Relaxed crystal structures

WOs (Pm-3m), relaxed in PBE:
{"group": "Pm-3m", "cell": {"a": 3.136}, "sites": [["W", "1a", 0, 0, 0], ["Os", "1b", 0.5, 0.5, 0.5]]}
